Relaxed point defects in Al2BiSb (I-42d)

Each is one defect in a periodic cell, named by the atoms that it adds and removes. Nearby atoms may have rearranged, and its site needn't be the most stable one. Unless it was free, the lattice is the bulk crystal's, which may come from another functional.

Sn in place of one Sb atom (Al64Bi32Sb31Sn, charge -1), relaxed in r2SCAN:
128
Lattice="0 -12.5525 -12.5011 -12.5525 0 -12.5011 12.5525 0 -12.5011" pbc="T T T"
Al -1.533 -11.094 -32.79
Bi 3.138 -9.417 -31.238
Sb 0.004 -6.289 -31.25
Al -4.744 -10.981 -29.691
Al 1.469 -11.005 -29.722
Al -1.507 -7.869 -29.693
Bi 3.13 -12.536 -28.135
Sb -6.268 -9.419 -28.129
Sb 0.016 -9.412 -28.12
Sb 6.271 -9.412 -28.123
Bi -3.134 -6.282 -28.133
Al -7.843 -10.92 -26.567
Al -1.572 -10.924 -26.585
Al 4.7 -10.934 -26.57
Al -4.702 -7.908 -26.567
Al 1.566 -7.906 -26.564
Al -1.574 -4.65 -26.567
Sb -3.134 -9.419 -25.004
Sb 3.139 -9.415 -25
Bi 0 -6.276 -25.003
Sb 3.14 -3.141 -24.996
Bi 0.001 0 -24.994
Al -10.919 -10.981 -23.427
Al -4.647 -10.982 -23.443
Al 1.629 -10.989 -23.446
Al 7.905 -10.992 -23.445
Al -7.906 -7.844 -23.442
Al -1.632 -7.843 -23.445
Al 4.645 -7.844 -23.438
Al -4.646 -4.709 -23.443
Al 1.618 -4.707 -23.438
Al -1.633 -1.571 -23.428
Sb 9.41 -12.54 -21.881
Bi -6.278 -9.415 -21.876
Bi 0.001 -9.413 -21.879
Bi 6.282 -9.412 -21.877
Bi 12.538 -9.422 -21.871
Sb -9.416 -6.281 -21.874
Sb -3.136 -6.275 -21.877
Sb 3.14 -6.271 -21.874
Sb 9.415 -6.281 -21.874
Bi -6.274 -3.139 -21.875
Bi 0.013 -3.132 -21.873
Bi 6.272 -3.139 -21.877
Sb 3.142 -0.012 -21.878
Al -7.857 -11.043 -20.317
Al -1.567 -11.043 -20.318
Al 4.718 -11.047 -20.315
Al -10.981 -7.804 -20.318
Al -4.709 -7.783 -20.32
Al 1.565 -7.777 -20.314
Al 7.848 -7.787 -20.301
Al -7.844 -4.771 -20.32
Al -1.57 -4.753 -20.321
Al 4.706 -4.766 -20.301
Al -4.693 -1.51 -20.318
Al 1.531 -1.46 -20.29
Bi -3.138 -9.414 -18.751
Bi 3.14 -9.414 -18.754
Bi 9.425 -9.425 -18.774
Sb -6.276 -6.276 -18.754
Bi 3.128 -3.127 -18.775
Sb -0.001 -6.265 -18.749
Sb 6.276 -6.277 -18.749
Bi -3.135 -3.137 -18.74
Sb -6.263 0 -18.748
Sn 0 0 -18.737
Sb 6.266 -0.001 -18.747
Al -4.775 -10.982 -17.191
Al 1.51 -10.981 -17.191
Al -7.783 -7.849 -17.203
Al -1.506 -7.841 -17.191
Al 4.772 -7.848 -17.187
Al -11.045 -4.712 -17.192
Al -4.767 -4.703 -17.205
Al 1.51 -4.685 -17.192
Al 7.782 -4.707 -17.188
Al -7.776 -1.57 -17.192
Al -1.466 -1.552 -17.222
Al 4.747 -1.574 -17.191
Sb 0 -9.413 -15.625
Bi -9.411 -6.28 -15.627
Bi -3.14 -6.272 -15.628
Bi 3.136 -6.272 -15.632
Sb -12.551 -3.14 -15.624
Sb -6.269 -3.139 -15.624
Sb -0.013 -3.142 -15.618
Sb 6.271 -3.136 -15.628
Bi -3.127 -0.021 -15.635
Al -1.569 -10.923 -14.06
Al -4.702 -7.907 -14.067
Al 1.575 -7.904 -14.066
Al -7.847 -4.644 -14.068
Al -1.564 -4.648 -14.062
Al 4.705 -4.647 -14.067
Al -10.982 -1.63 -14.06
Al -4.699 -1.618 -14.068
Al 1.576 -1.633 -14.082
Al 7.844 -1.633 -14.065
Sb -3.136 -9.41 -12.495
Sb 3.138 -9.415 -12.5
Bi -6.275 -6.275 -12.5
Bi 0.003 -6.276 -12.501
Bi 6.277 -6.277 -12.503
Sb -3.138 -3.137 -12.5
Sb 3.137 -3.137 -12.502
Sb 9.415 -3.138 -12.5
Bi -6.273 0 -12.503
Bi 0.002 -0.001 -12.513
Bi 6.274 0 -12.504
Al -1.615 -7.845 -10.935
Al -4.642 -4.707 -10.936
Al 1.635 -4.711 -10.941
Al -7.905 -1.558 -10.942
Al -1.627 -1.564 -10.945
Al 4.649 -1.571 -10.942
Bi 0 -3.14 -9.376
Sb -3.139 -0.001 -9.375
Sb 3.141 0 -9.375
Al -1.563 -4.777 -7.812
Al -4.715 -1.506 -7.814
Al 1.569 -1.509 -7.817
Bi -3.139 -3.14 -6.253
Bi 3.139 -3.139 -6.25
Sb 0 0 -6.249
Al -1.509 -1.573 -4.689
Bi -3.14 0 -3.125
Bi 3.139 -0.001 -3.125

Sn in place of one Sb atom (Al64Bi32Sb31Sn, charge +1), relaxed in r2SCAN:
128
Lattice="0 -12.5525 -12.5011 -12.5525 0 -12.5011 12.5525 0 -12.5011" pbc="T T T"
Al -1.551 -11.084 -32.78
Bi -3.132 -9.423 -31.261
Bi 3.125 -9.435 -31.236
Sb 0.002 -6.288 -31.237
Al -4.755 -10.982 -29.674
Al 1.469 -11.019 -29.658
Al -1.507 -7.866 -29.673
Bi 3.139 -12.549 -28.112
Sb -6.274 -9.416 -28.12
Sb 0.011 -9.412 -28.1
Sb 6.274 -9.421 -28.118
Bi -3.137 -6.282 -28.125
Bi 3.138 -6.278 -28.122
Sb -0.001 -3.14 -28.122
Al -7.847 -10.924 -26.557
Al -4.706 -7.907 -26.552
Al -1.572 -4.65 -26.556
Al -1.574 -10.923 -26.547
Al 4.707 -10.925 -26.538
Al 1.576 -7.902 -26.534
Bi -6.275 -12.548 -24.997
Sb -3.141 -9.413 -24.99
Sb 3.142 -9.413 -24.98
Sb 9.412 -9.414 -24.994
Bi -6.278 -6.279 -24.994
Bi -0.002 -6.277 -24.995
Bi 6.275 -6.279 -24.992
Sb 3.136 -3.139 -24.994
Al -10.923 -10.981 -23.426
Al -4.646 -10.986 -23.424
Al 1.629 -10.987 -23.42
Al 7.899 -10.985 -23.429
Al -7.908 -7.848 -23.426
Al -1.631 -7.843 -23.426
Al 4.649 -7.841 -23.407
Al -4.648 -4.709 -23.428
Al 1.624 -4.707 -23.425
Al -1.637 -1.572 -23.428
Sb 9.404 -12.546 -21.884
Bi -6.278 -9.416 -21.869
Bi -0.004 -9.415 -21.87
Bi 6.279 -9.415 -21.862
Bi 12.541 -9.418 -21.875
Sb -9.414 -6.287 -21.861
Sb -3.141 -6.275 -21.87
Sb 3.133 -6.271 -21.863
Sb 9.414 -6.286 -21.858
Bi -6.276 -3.141 -21.87
Bi 0.005 -3.138 -21.879
Bi 6.267 -3.141 -21.864
Al -7.854 -11.052 -20.301
Al -1.571 -11.046 -20.303
Al 4.711 -11.049 -20.298
Al -10.988 -7.803 -20.296
Al -4.706 -7.787 -20.303
Al 1.562 -7.781 -20.298
Al 7.844 -7.788 -20.278
Al -7.847 -4.769 -20.3
Al -1.568 -4.758 -20.304
Al 4.703 -4.769 -20.282
Al -4.702 -1.505 -20.3
Al 1.545 -1.473 -20.284
Bi 3.127 -3.132 -18.764
Sn -0.003 -0.002 -18.762
Bi -3.14 -9.415 -18.746
Bi 3.135 -9.417 -18.748
Sb -6.276 -6.278 -18.749
Sb -0.006 -6.27 -18.742
Sb 6.272 -6.277 -18.736
Bi -9.415 -3.139 -18.746
Bi -3.125 -3.124 -18.739
Bi 9.414 -3.139 -18.745
Sb -6.272 -0.002 -18.739
Sb 6.269 -0.003 -18.74
Al -4.77 -10.986 -17.178
Al 1.506 -10.984 -17.179
Al -7.784 -7.851 -17.169
Al 4.765 -7.85 -17.173
Al -1.51 -7.846 -17.18
Al -11.045 -4.708 -17.177
Al -4.768 -4.704 -17.17
Al 1.503 -4.691 -17.177
Al 7.782 -4.707 -17.173
Al -7.783 -1.572 -17.177
Al 4.752 -1.576 -17.177
Al -1.469 -1.543 -17.159
Sb -0.003 -9.415 -15.624
Bi -3.141 -6.279 -15.623
Bi 3.132 -6.272 -15.625
Sb -6.276 -3.139 -15.614
Sb -0.011 -3.148 -15.598
Sb 6.268 -3.14 -15.62
Bi -9.416 -0.003 -15.624
Bi -3.14 -0.013 -15.613
Al -1.572 -10.921 -14.053
Al 1.568 -7.906 -14.057
Al 4.702 -4.651 -14.051
Al -10.984 -1.631 -14.053
Al 7.842 -1.631 -14.058
Al -4.709 -7.909 -14.045
Al -1.577 -4.657 -14.032
Al -7.847 -4.648 -14.043
Al -4.71 -1.633 -14.035
Al 1.574 -1.639 -14.042
Sb 3.138 -9.413 -12.499
Bi 0.002 -6.281 -12.491
Sb -3.146 -3.146 -12.479
Sb 3.139 -3.149 -12.482
Sb 9.408 -3.142 -12.501
Bi -0.001 -0.002 -12.492
Bi 6.274 -0.004 -12.496
Bi 12.55 0 -12.499
Al -1.629 -7.848 -10.92
Al -4.652 -4.716 -10.904
Al 1.63 -4.719 -10.916
Al -7.903 -1.567 -10.93
Al -1.63 -1.572 -10.919
Al 4.647 -1.571 -10.924
Bi -0.001 -3.144 -9.364
Sb -9.409 -0.008 -9.384
Sb -3.142 -0.005 -9.364
Sb 3.139 -0.003 -9.366
Al -1.565 -4.778 -7.792
Al -4.715 -1.511 -7.797
Al 1.567 -1.51 -7.801
Sb -0.002 -0.001 -6.247
Al -1.508 -1.571 -4.678
Bi -3.137 0 -3.122

Sn in place of one Sb atom (Al64Bi32Sb31Sn, atomic moments summing to 0.7 μB), relaxed in r2SCAN:
128
Lattice="0 -12.5525 -12.5011 -12.5525 0 -12.5011 12.5525 0 -12.5011" pbc="T T T"
Al -1.547 -11.086 -32.787
Sb -6.27 -12.551 -31.245
Bi 3.128 -9.43 -31.239
Sb 0.001 -6.287 -31.244
Al -4.754 -10.978 -29.683
Al 1.467 -11.016 -29.684
Al -1.51 -7.866 -29.685
Bi 3.136 -12.546 -28.124
Sb -6.274 -9.416 -28.124
Sb 0.01 -9.411 -28.11
Sb 6.275 -9.419 -28.123
Bi -3.137 -6.281 -28.129
Bi 3.138 -6.278 -28.126
Sb 0.001 -3.139 -28.125
Al -7.845 -10.923 -26.562
Al -1.575 -10.923 -26.564
Al 4.707 -10.932 -26.556
Al -4.706 -7.906 -26.561
Al -1.573 -4.649 -26.564
Al 1.57 -7.904 -26.549
Sb -3.139 -9.415 -24.997
Sb 3.144 -9.416 -24.996
Sb 9.414 -9.414 -24.993
Bi -6.277 -6.277 -24.998
Bi -0.004 -6.276 -25
Sb 3.138 -3.141 -24.996
Bi -0.001 -0.001 -24.998
Al -10.921 -10.982 -23.428
Al -4.647 -10.984 -23.435
Al 1.63 -10.987 -23.436
Al 7.9 -10.99 -23.438
Al -7.907 -7.847 -23.434
Al -1.632 -7.844 -23.435
Al 4.647 -7.843 -23.427
Al -4.646 -4.708 -23.435
Al 1.621 -4.709 -23.434
Al -1.635 -1.571 -23.428
Sb 9.405 -12.545 -21.883
Bi -6.278 -9.416 -21.872
Bi -0.001 -9.416 -21.874
Bi 6.278 -9.413 -21.872
Bi 12.539 -9.42 -21.874
Sb -9.415 -6.286 -21.867
Sb -3.138 -6.276 -21.873
Sb 3.138 -6.272 -21.872
Sb 9.415 -6.284 -21.868
Bi -6.277 -3.141 -21.872
Bi 0.009 -3.139 -21.878
Bi 6.273 -3.142 -21.872
Al -7.855 -11.05 -20.31
Al -1.569 -11.045 -20.31
Al 4.712 -11.047 -20.308
Al -10.988 -7.803 -20.307
Al -4.707 -7.786 -20.311
Al 1.565 -7.78 -20.31
Al 7.845 -7.787 -20.293
Al -7.847 -4.772 -20.31
Al -1.567 -4.759 -20.312
Al 4.707 -4.769 -20.295
Al -4.701 -1.507 -20.309
Al 1.54 -1.471 -20.29
Bi 3.136 -9.415 -18.751
Bi 9.419 -9.422 -18.768
Sb -6.276 -6.278 -18.751
Bi 3.13 -3.133 -18.772
Sn -0.003 -0.003 -18.758
Bi -3.138 -9.414 -18.749
Sb 0 -6.269 -18.746
Sb 6.276 -6.277 -18.745
Bi -9.414 -3.14 -18.748
Bi -3.129 -3.13 -18.741
Bi 9.414 -3.139 -18.75
Sb 6.269 -0.005 -18.746
Al -4.771 -10.987 -17.188
Al 1.507 -10.982 -17.186
Al -7.785 -7.852 -17.184
Al -1.505 -7.845 -17.187
Al 4.769 -7.848 -17.183
Al -11.046 -4.709 -17.186
Al -4.766 -4.706 -17.185
Al 1.51 -4.69 -17.187
Al 7.782 -4.707 -17.182
Al -7.781 -1.57 -17.185
Al 4.751 -1.579 -17.186
Al -1.469 -1.546 -17.184
Sb -0.001 -9.415 -15.623
Bi -3.138 -6.279 -15.625
Bi 3.135 -6.274 -15.628
Sb -6.272 -3.138 -15.623
Sb -0.01 -3.147 -15.61
Sb 6.27 -3.139 -15.624
Bi -3.137 -0.014 -15.624
Al -1.571 -10.923 -14.057
Al -4.705 -7.911 -14.057
Al 1.572 -7.905 -14.061
Al -7.847 -4.645 -14.059
Al 4.703 -4.648 -14.059
Al -10.983 -1.631 -14.057
Al -4.705 -1.627 -14.052
Al 1.575 -1.637 -14.061
Al 7.844 -1.634 -14.063
Al -1.569 -4.654 -14.049
Sb 3.138 -9.414 -12.499
Bi -6.277 -6.277 -12.5
Bi 0.002 -6.278 -12.496
Sb -3.141 -3.144 -12.493
Sb 3.137 -3.144 -12.49
Sb 9.413 -3.14 -12.5
Bi -6.274 0.001 -12.5
Bi -0.001 -0.002 -12.502
Bi 6.274 -0.005 -12.5
Al -1.622 -7.847 -10.929
Al -4.646 -4.714 -10.923
Al 1.632 -4.716 -10.927
Al -7.902 -1.566 -10.937
Al -1.63 -1.57 -10.933
Al 4.646 -1.571 -10.932
Bi 0 -3.14 -9.37
Sb -9.409 -0.012 -9.383
Sb -3.139 -0.001 -9.372
Sb 3.138 -0.001 -9.371
Al -1.565 -4.776 -7.804
Al -4.712 -1.509 -7.809
Al 1.568 -1.51 -7.808
Sb -0.001 -0.001 -6.248
Al -1.508 -1.572 -4.685
Bi -3.137 -0.001 -3.124
Bi 3.136 -0.001 -3.124

One interstitial H atom (Al24Bi12HSb12, charge +1), loosely relaxed in r2SCAN:
49
Lattice="3.1381 -9.4144 -6.2505 3.1381 9.4144 -6.2505 9.4144 -3.1381 6.2505" pbc="T T T"
Bi 6.262 -3.139 -9.366
Sb 9.424 -0.001 -9.331
Bi 6.224 3.212 -9.295
Al 4.662 -4.742 -7.8
Al 7.814 -1.496 -7.796
Al 4.684 1.496 -7.793
Sb 6.272 -6.249 -6.281
Bi 9.39 -3.128 -6.252
Sb 6.26 0.007 -6.241
Sb 12.526 0.017 -6.227
Bi 9.385 3.152 -6.231
Sb 6.248 6.281 -6.216
H 3.696 -8.581 -5.249
Al 7.769 -4.692 -4.682
Al 4.758 -1.562 -4.681
Al 11.01 -1.563 -4.687
Al 7.76 1.579 -4.675
Al 4.727 4.696 -4.682
Al 13.929 -4.813 -4.629
Al 4.916 -7.624 -4.469
Bi 9.352 6.253 -3.154
Bi 9.39 -6.264 -3.122
Sb 6.258 -3.129 -3.128
Sb 12.523 -3.121 -3.129
Bi 3.13 0.032 -3.15
Bi 9.391 0.004 -3.133
Sb 6.241 3.139 -3.127
Sb 12.514 3.136 -3.138
Al 10.857 -10.835 -1.659
Al 10.959 -4.633 -1.564
Al 1.639 -1.682 -1.639
Al 7.83 -1.625 -1.57
Al 4.697 1.622 -1.554
Al 10.958 1.617 -1.565
Al 7.796 4.642 -1.552
Al 7.836 -7.869 -1.526
Al 4.709 -4.599 -1.521
Bi 12.21 6.008 -0.301
Bi 12.529 -6.246 0.003
Sb 9.391 -3.132 -0.011
Bi 6.254 -0.013 -0.008
Bi 12.526 -0.001 -0.008
Sb 9.34 3.086 -0.023
Al 10.887 -1.563 1.55
Al 10.913 -7.823 1.555
Al 7.89 -4.693 1.553
Al 4.616 -1.542 1.559
Al 7.847 1.555 1.574
Sb 9.401 0.018 3.112

One interstitial H atom (Al24Bi12HSb12, charge -1), loosely relaxed in r2SCAN:
49
Lattice="3.1381 -9.4144 -6.2505 3.1381 9.4144 -6.2505 9.4144 -3.1381 6.2505" pbc="T T T"
Bi 6.264 -3.17 -9.41
Al 7.828 -1.51 -7.872
Al 4.686 -4.757 -7.799
Al 4.701 1.511 -7.838
Sb 6.261 -0.031 -6.3
Sb 6.252 -6.214 -6.215
Bi 3.157 -3.093 -6.232
Bi 9.357 -3.087 -6.236
Al 7.833 1.536 -4.815
Al 4.722 4.732 -4.804
Al 4.76 -7.854 -4.714
Al 14.06 -4.708 -4.709
Al 11.055 -1.552 -4.706
Al 7.742 -4.644 -4.649
Al 4.728 -1.482 -4.61
Sb 6.282 3.129 -3.386
Sb 6.287 -9.413 -3.16
Bi 9.435 -6.268 -3.181
Bi 9.408 0.009 -3.158
Bi 3.137 -6.271 -3.147
Sb 6.253 -3.094 -3.088
Sb 12.537 -3.148 -3.145
Bi 3.31 0.196 -2.954
Bi 9.24 6.091 -2.931
Al 10.916 -10.99 -1.613
Al 7.866 -7.888 -1.602
Al 10.961 -4.653 -1.553
Al 4.693 -4.638 -1.554
Al 1.632 -1.547 -1.635
Al 11.01 1.64 -1.623
Al 7.875 -1.624 -1.54
Al 5.118 2.011 -1.268
Al 7.403 4.21 -1.243
H 6.267 3.114 -0.44
Sb 9.423 -9.408 -0.032
Bi 6.328 -6.246 -0.038
Sb 3.128 -3.096 -0.034
Sb 9.424 -3.136 0.038
Bi 12.506 -0.026 -0.048
Sb 9.457 3.063 0.011
Bi 6.314 -0.066 0.066
Al 10.923 -7.827 1.537
Al 7.847 -4.634 1.633
Al 4.686 -1.66 1.636
Al 10.978 -1.613 1.634
Al 7.962 1.507 1.587
Sb 9.443 -6.231 3.095
Sb 9.424 -0.048 3.17
Bi 9.406 -3.143 6.216

One interstitial H atom (Al24Bi12HSb12, atomic moments summing to 0.5 μB), relaxed in r2SCAN:
49
Lattice="3.1381 -9.4144 -6.2505 3.1381 9.4144 -6.2505 9.4144 -3.1381 6.2505" pbc="T T T"
Bi 6.263 -3.116 -9.361
Sb 9.456 0.032 -9.295
Bi 6.263 3.209 -9.308
Al 4.69 -4.745 -7.793
Al 7.836 -1.477 -7.794
Al 4.695 1.533 -7.797
Sb 6.281 -6.232 -6.238
Bi 9.397 -3.118 -6.239
Sb 6.258 0.019 -6.241
Sb 12.555 -0.007 -6.23
Bi 9.385 3.165 -6.226
Sb 6.208 6.31 -6.239
H 3.931 -8.68 -5.348
Al 7.776 -4.678 -4.664
Al 11.025 -1.557 -4.676
Al 4.752 -1.545 -4.674
Al 7.758 1.589 -4.668
Al 4.726 4.718 -4.68
Al 13.937 -4.791 -4.645
Al 4.89 -7.69 -4.499
Sb 12.523 3.089 -3.188
Bi 9.316 6.291 -3.189
Bi 9.395 -6.261 -3.105
Sb 6.252 -3.118 -3.114
Sb 12.535 -3.115 -3.112
Bi 3.115 0.024 -3.121
Bi 9.392 0.01 -3.123
Sb 6.24 3.157 -3.121
Al 10.868 -10.875 -1.658
Al 1.559 -1.692 -1.657
Al 7.824 -1.613 -1.554
Al 10.955 1.64 -1.558
Al 7.812 4.663 -1.553
Al 7.859 -7.87 -1.491
Al 4.687 -4.589 -1.508
Al 10.965 -4.625 -1.55
Al 4.682 1.651 -1.544
Bi 12.053 5.857 -0.453
Bi 12.54 -6.25 0.005
Sb 9.386 -3.129 0.005
Bi 6.227 -0.007 -0.003
Bi 12.519 0.011 0.004
Sb 9.319 3.083 0
Al 10.937 -7.861 1.546
Al 4.559 -1.529 1.545
Al 7.878 -4.689 1.577
Al 10.891 -1.558 1.567
Al 7.833 1.542 1.578
Sb 9.397 0.02 3.128

Ge in place of one Al atom (Al23Bi12GeSb12, charge -1), relaxed in r2SCAN:
48
Lattice="3.1381 -9.4144 -6.2505 3.1381 9.4144 -6.2505 9.4144 -3.1381 6.2505" pbc="T T T"
Bi 6.216 -3.134 -9.409
Sb 9.404 -0.037 -9.388
Bi 6.195 3.132 -9.399
Al 4.676 -4.796 -7.846
Al 7.806 -1.528 -7.827
Al 4.674 1.475 -7.814
Sb 6.297 -6.286 -6.328
Bi 9.439 -3.121 -6.278
Sb 6.256 -0.016 -6.25
Bi 9.378 3.12 -6.297
Sb 6.237 6.298 -6.255
Bi 3.351 -9.196 -6.021
Al 14.123 -4.621 -4.813
Al 7.798 -4.72 -4.748
Al 4.742 -1.586 -4.689
Al 11.057 -1.561 -4.693
Al 7.771 1.566 -4.697
Al 4.747 4.718 -4.684
Ge 5.757 -6.829 -3.694
Bi 9.414 -6.329 -3.158
Sb 6.25 -3.176 -3.156
Sb 12.545 -3.173 -3.164
Bi 3.089 -0.066 -3.117
Bi 9.392 -0.021 -3.142
Sb 6.253 3.126 -3.141
Sb 12.526 3.151 -3.121
Al 7.85 -7.981 -1.564
Al 4.612 -4.651 -1.58
Al 10.972 -4.675 -1.602
Al 7.825 -1.668 -1.586
Al 4.697 1.574 -1.601
Al 10.958 1.617 -1.581
Al 7.843 4.634 -1.589
Al 11.047 -11.044 -1.472
Al 1.428 -1.568 -1.454
Sb 9.448 -9.437 0
Bi 12.544 -6.29 -0.028
Sb 9.406 -3.172 -0.03
Bi 6.287 -0.015 -0.022
Bi 12.533 -0.008 -0.009
Sb 9.422 3.146 -0.015
Al 10.891 -7.81 1.548
Al 7.869 -4.728 1.538
Al 4.641 -1.572 1.544
Al 7.937 1.548 1.548
Al 10.915 -1.601 1.558
Bi 6.278 -3.136 3.117
Sb 9.379 -0.062 3.121

Ge in place of one Al atom (Al23Bi12GeSb12, charge -3), loosely relaxed in r2SCAN:
48
Lattice="3.1381 -9.4144 -6.2505 3.1381 9.4144 -6.2505 9.4144 -3.1381 6.2505" pbc="T T T"
Bi 6.208 -3.021 -9.45
Sb 9.466 -0.05 -9.281
Bi 6.26 3.148 -9.324
Al 4.717 -4.763 -7.921
Al 4.695 1.488 -7.815
Al 7.939 -1.621 -7.749
Sb 6.869 -5.665 -6.724
Bi 3.167 -3.174 -6.268
Sb 6.324 -0.006 -6.292
Sb 6.18 6.309 -6.212
Bi 3.269 -9.207 -6.149
Bi 9.306 -3.284 -6.031
Al 14.084 -4.6 -4.863
Al 11.076 -1.591 -4.796
Al 7.864 1.611 -4.779
Al 4.781 -1.551 -4.732
Al 4.712 4.718 -4.634
Ge 5.293 -7.39 -4.548
Al 6.945 -5.564 -4.012
Bi 9.478 -6.288 -3.171
Sb 12.564 -3.138 -3.17
Bi 9.447 -0.01 -3.198
Sb 6.341 3.127 -3.212
Sb 6.222 -3.119 -3.117
Bi 3.104 -0.047 -3.143
Al 4.709 1.643 -1.661
Al 11.013 -10.979 -1.558
Al 7.969 -7.952 -1.595
Al 11.019 -4.66 -1.579
Al 7.845 -1.619 -1.605
Al 10.967 1.635 -1.6
Al 4.614 -4.566 -1.536
Al 1.441 -1.574 -1.499
Al 7.76 4.727 -1.532
Bi 6.327 -6.247 -0.14
Sb 9.401 3.168 -0.068
Sb 9.506 -9.407 0.022
Sb 9.417 -3.14 -0.047
Bi 6.227 -0.016 -0.048
Bi 12.537 -0.002 -0.011
Al 7.88 -4.7 1.531
Al 7.907 1.557 1.474
Al 10.958 -7.852 1.604
Al 4.6 -1.567 1.581
Al 10.914 -1.58 1.554
Sb 9.407 -6.258 3.092
Bi 6.256 -3.139 3.102
Sb 9.37 -0.014 3.065

Ge in place of one Al atom (Al23Bi12GeSb12, charge -2, atomic moments summing to 0.3 μB), loosely relaxed in r2SCAN:
48
Lattice="3.1381 -9.4144 -6.2505 3.1381 9.4144 -6.2505 9.4144 -3.1381 6.2505" pbc="T T T"
Bi 6.198 -3.132 -9.385
Sb 9.386 -0.06 -9.419
Al 4.658 -4.811 -7.822
Al 7.794 -1.515 -7.812
Al 4.651 1.562 -7.836
Sb 6.31 -6.302 -6.33
Sb 6.221 0.017 -6.27
Sb 6.233 6.273 -6.287
Bi 3.124 -3.181 -6.216
Bi 9.405 -3.129 -6.242
Bi 3.346 -9.182 -6.031
Al 14.124 -4.605 -4.795
Al 7.793 -4.791 -4.697
Al 4.766 -1.593 -4.692
Al 11.059 -1.558 -4.694
Al 7.772 1.569 -4.717
Al 4.731 4.736 -4.68
Ge 5.967 -6.821 -3.649
Bi 3.09 -6.39 -3.289
Sb 6.262 3.14 -3.154
Bi 9.484 -6.317 -3.126
Sb 6.253 -3.197 -3.144
Sb 12.552 -3.148 -3.145
Bi 3.107 -0.069 -3.118
Bi 9.384 -0.02 -3.141
Sb 12.484 3.185 -3.126
Al 4.55 -4.72 -1.66
Al 7.856 -7.988 -1.627
Al 11.049 -4.679 -1.574
Al 7.831 -1.685 -1.576
Al 4.715 1.584 -1.606
Al 10.949 1.631 -1.579
Al 7.826 4.662 -1.581
Al 11.015 -11.023 -1.461
Al 1.423 -1.563 -1.46
Bi 6.23 -6.302 -0.097
Sb 9.423 -9.407 0.001
Sb 9.429 -3.182 -0.028
Bi 6.297 -0.012 -0.017
Bi 12.501 0.006 0.02
Sb 9.423 3.171 -0.019
Al 7.842 -4.723 1.515
Al 4.632 -1.582 1.527
Al 10.849 -7.823 1.625
Al 10.906 -1.6 1.583
Al 7.96 1.562 1.552
Bi 6.268 -3.125 3.109
Sb 9.358 -0.065 3.131

Ge in place of one Al atom (Al23Bi12GeSb12, charge -1), relaxed in HSE06:
48
Lattice="3.1381 -9.4144 -6.2505 3.1381 9.4144 -6.2505 9.4144 -3.1381 6.2505" pbc="T T T"
Bi 6.213 -3.126 -9.412
Sb 9.412 -0.029 -9.388
Bi 6.202 3.136 -9.397
Al 4.684 -4.8 -7.845
Al 7.814 -1.522 -7.834
Al 4.676 1.477 -7.819
Sb 6.299 -6.288 -6.315
Bi 9.441 -3.116 -6.275
Sb 6.26 -0.015 -6.257
Sb 6.227 6.304 -6.261
Bi 3.356 -9.189 -6.016
Al 14.122 -4.623 -4.828
Al 7.798 -4.717 -4.745
Al 4.752 -1.584 -4.687
Al 11.066 -1.563 -4.692
Al 7.773 1.568 -4.7
Al 4.749 4.722 -4.684
Ge 5.748 -6.841 -3.699
Bi 9.402 -6.328 -3.153
Sb 6.251 -3.184 -3.153
Sb 12.553 -3.18 -3.166
Bi 3.088 -0.068 -3.11
Bi 9.395 -0.022 -3.14
Sb 6.255 3.127 -3.144
Sb 12.535 3.144 -3.131
Al 7.853 -7.985 -1.557
Al 10.97 -4.67 -1.6
Al 4.612 -4.646 -1.574
Al 7.822 -1.67 -1.584
Al 4.695 1.583 -1.599
Al 10.963 1.625 -1.582
Al 7.843 4.635 -1.589
Al 11.049 -11.056 -1.477
Al 1.414 -1.568 -1.455
Bi 6.242 -6.292 -0.057
Sb 9.457 -9.447 -0.006
Bi 12.548 -6.29 -0.027
Sb 9.403 -3.17 -0.023
Bi 6.275 -0.018 -0.018
Bi 12.534 -0.006 -0.008
Sb 9.413 3.138 -0.013
Al 10.89 -7.822 1.542
Al 7.869 -4.731 1.543
Al 4.627 -1.578 1.542
Al 10.913 -1.597 1.564
Al 7.927 1.545 1.552
Bi 6.272 -3.132 3.109
Sb 9.375 -0.059 3.127

Ge in place of one Al atom (Al23Bi12GeSb12, charge -3), relaxed in HSE06:
48
Lattice="3.1381 -9.4144 -6.2505 3.1381 9.4144 -6.2505 9.4144 -3.1381 6.2505" pbc="T T T"
Bi 6.218 -3.024 -9.441
Sb 9.466 -0.034 -9.282
Bi 6.261 3.147 -9.313
Al 4.726 -4.766 -7.919
Al 4.691 1.484 -7.813
Al 7.959 -1.624 -7.748
Sb 6.873 -5.665 -6.732
Bi 3.169 -3.171 -6.275
Sb 6.33 -0.015 -6.299
Bi 3.255 -9.218 -6.151
Sb 6.181 6.322 -6.213
Bi 9.286 -3.308 -6.012
Al 14.081 -4.612 -4.86
Al 11.067 -1.603 -4.817
Al 7.852 1.606 -4.775
Al 4.783 -1.555 -4.733
Al 4.721 4.722 -4.637
Ge 5.298 -7.375 -4.544
Al 6.96 -5.548 -4.026
Bi 9.481 -6.293 -3.163
Sb 12.559 -3.134 -3.182
Bi 9.449 -0.019 -3.205
Sb 6.339 3.131 -3.204
Sb 6.219 -3.119 -3.11
Bi 3.11 -0.046 -3.144
Al 4.71 1.65 -1.661
Al 11.008 -10.981 -1.559
Al 7.972 -7.958 -1.586
Al 11.021 -4.652 -1.583
Al 7.848 -1.624 -1.602
Al 10.96 1.638 -1.599
Al 4.61 -4.563 -1.532
Al 1.436 -1.574 -1.506
Al 7.754 4.742 -1.535
Bi 6.321 -6.255 -0.142
Bi 6.226 -0.016 -0.052
Sb 9.387 3.173 -0.071
Sb 9.514 -9.408 0.031
Sb 9.423 -3.139 -0.044
Bi 12.534 0 -0.008
Al 7.886 -4.705 1.524
Al 7.906 1.555 1.475
Al 10.966 -7.852 1.605
Al 4.595 -1.558 1.585
Al 10.908 -1.575 1.561
Sb 9.406 -6.265 3.09
Bi 6.262 -3.14 3.087
Sb 9.366 -0.008 3.072
